Relaxed surfaces of HgMgSe2 (I-42d)

Miller indices refer to the conventional cell with roughly a = 6.0 Å, c = 12.0 Å. A slab's termination, or an adsorbate's site, needn't be the most stable one. Unless it was free, the lattice is the bulk crystal's, which may come from another functional.

A (110) slab (6 Hg, 6 Mg and 12 Se atoms), relaxed in r2SCAN:
24
Lattice="7.4449 0 0 -2.542 6.9975 0 0 0 25.1318" pbc="T T F"
Se -1.285 6.054 6.951
Se 3.699 2.741 7.123
Hg 3.424 0.259 7.76
Mg 5.937 3.675 7.774
Hg -2.47 6.885 9.131
Mg 2.5 3.459 9.261
Se 0.086 2.581 9.375
Se 2.457 6.025 9.494
Se 3.741 2.518 11.356
Se -1.21 6.137 11.473
Hg -1.187 3.471 11.625
Mg 1.241 6.937 11.585
Hg 2.536 3.471 13.507
Mg -2.481 6.937 13.547
Se 2.513 6.137 13.659
Se 0.018 2.518 13.776
Se -1.265 6.025 15.638
Se 3.808 2.581 15.757
Mg -1.223 3.459 15.871
Hg 1.252 6.885 16.001
Hg 7.147 0.259 17.372
Mg 2.215 3.675 17.358
Se -0.024 2.741 18.009
Se 2.437 6.054 18.181

A (102) slab (10 Hg, 10 Mg and 20 Se atoms), relaxed in r2SCAN:
40
Lattice="6.0417 0 0 0 17.1672 0 0 0 23.0354" pbc="T T F"
Se 4.555 2.218 6.96
Se 4.607 6.433 7.041
Se 4.419 15.031 7.057
Se 4.448 10.612 7.163
Hg 5.698 0.001 7.733
Mg 5.76 4.303 7.7
Hg 5.61 12.842 7.739
Mg 5.747 8.554 7.758
Hg 3.238 2.21 9.235
Hg 3.254 6.432 9.292
Mg 3.096 10.725 9.326
Se 1.693 12.888 9.33
Mg 3.093 15.047 9.265
Se 1.657 0.008 9.425
Se 1.553 4.32 9.421
Se 1.628 8.612 9.379
Se 4.601 15.152 11.395
Mg 0.127 0.052 11.481
Se 4.708 2.185 11.518
Se 4.501 10.769 11.518
Hg 0.078 12.929 11.466
Mg 0.127 4.318 11.555
Se 4.601 6.386 11.641
Hg 0.078 8.609 11.57
Se 1.553 0.051 13.614
Se 1.657 4.362 13.61
Se 1.693 8.65 13.706
Mg 3.096 10.813 13.709
Se 1.628 12.925 13.657
Hg 3.254 15.105 13.743
Hg 3.238 2.161 13.801
Mg 3.093 6.491 13.771
Mg 5.76 0.067 15.335
Hg 5.698 4.369 15.302
Hg 5.61 8.695 15.297
Mg 5.747 12.984 15.277
Se 4.448 10.926 15.873
Se 4.419 6.507 15.978
Se 4.607 15.105 15.994
Se 4.555 2.153 16.076

A (100) slab (8 Hg, 8 Mg and 16 Se atoms), relaxed in r2SCAN:
32
Lattice="6.0417 0 0 0 12.1945 0 0 0 26.4034" pbc="T T F"
Se 1.745 7.474 8.405
Hg 3.076 2.974 8.474
Se 4.798 4.721 8.604
Se 4.292 10.887 8.572
Se 1.31 1.297 8.76
Hg 0.033 9.193 8.967
Mg 3.061 9.076 9.851
Mg 0.022 3.05 10.168
Mg 2.978 0.066 10.349
Hg 3.052 5.904 10.279
Se 1.609 10.483 11.627
Se 4.482 1.667 11.674
Se 4.476 7.773 11.667
Se 1.384 4.538 11.776
Hg 5.988 12.13 12.983
Mg 5.957 6.203 13.087
Mg 2.937 9.04 13.317
Hg 2.967 3.114 13.421
Se 4.405 10.705 14.627
Se 1.461 1.382 14.73
Se 1.455 7.47 14.736
Se 4.63 4.76 14.776
Mg 5.999 2.983 16.054
Hg 0.031 9.339 16.124
Mg 3.043 -0.001 16.235
Mg 0.04 6.167 16.553
Hg 3.054 6.051 17.436
Se 4.331 1.751 17.644
Se 1.271 4.356 17.831
Se 1.777 10.522 17.799
Hg 0.055 0.075 17.929
Se 4.765 7.769 17.999

A (101) slab (12 Hg, 12 Mg and 24 Se atoms), relaxed in r2SCAN with the first 22 atoms held:
48
Lattice="7.4449 0 0 -2.542 11.044 0 0 0 30.561" pbc="T T F"
Hg 4.993 1.088 11.897
Hg 0 6.61 11.897
Se 3.783 3.38 12.574
Se -1.211 8.902 12.574
Hg 1.271 2.741 13.25
Hg 3.722 8.263 13.25
Se -0.015 4.964 14.01
Se 2.436 10.486 14.01
Mg 4.993 4.393 14.604
Mg 0 9.915 14.604
Se 1.256 0.993 15.281
Se 3.707 6.515 15.281
Mg 6.265 0.524 15.957
Mg 1.271 6.046 15.957
Se 5.054 2.714 16.551
Se 0.06 8.236 16.551
Hg 2.542 2.177 17.311
Hg 4.993 7.699 17.311
Se 1.331 4.468 17.987
Se 3.783 9.99 17.987
Hg 6.265 3.829 18.664
Hg 1.271 9.351 18.664
Se 1.502 7.276 7.115
Hg -0.614 8.253 7.825
Se 2.486 4.115 8.425
Se 4.909 9.751 8.384
Mg 2.704 8.541 8.897
Hg 3.189 1.823 8.967
Mg 0.29 3.8 9.662
Se 6.118 5.654 9.784
Se 1.231 10.663 9.951
Mg 3.788 5.03 10.543
Mg -1.357 10.403 10.522
Se 0.078 1.672 11.076
Se 2.524 7.19 11.145
Se 2.502 0.502 19.434
Se 5.037 6.143 19.465
Mg 2.629 5.391 19.999
Mg 0.029 0.03 20.061
Se 1.087 7.462 20.595
Se 6.337 2.189 20.771
Mg 3.853 2.056 20.899
Mg -1.334 7.152 21.687
Hg 3.026 8.533 21.671
Se 2.865 3.997 22.108
Se 5.172 9.556 22.184
Hg 0.461 4.407 22.663
Se 5.995 5.583 23.593
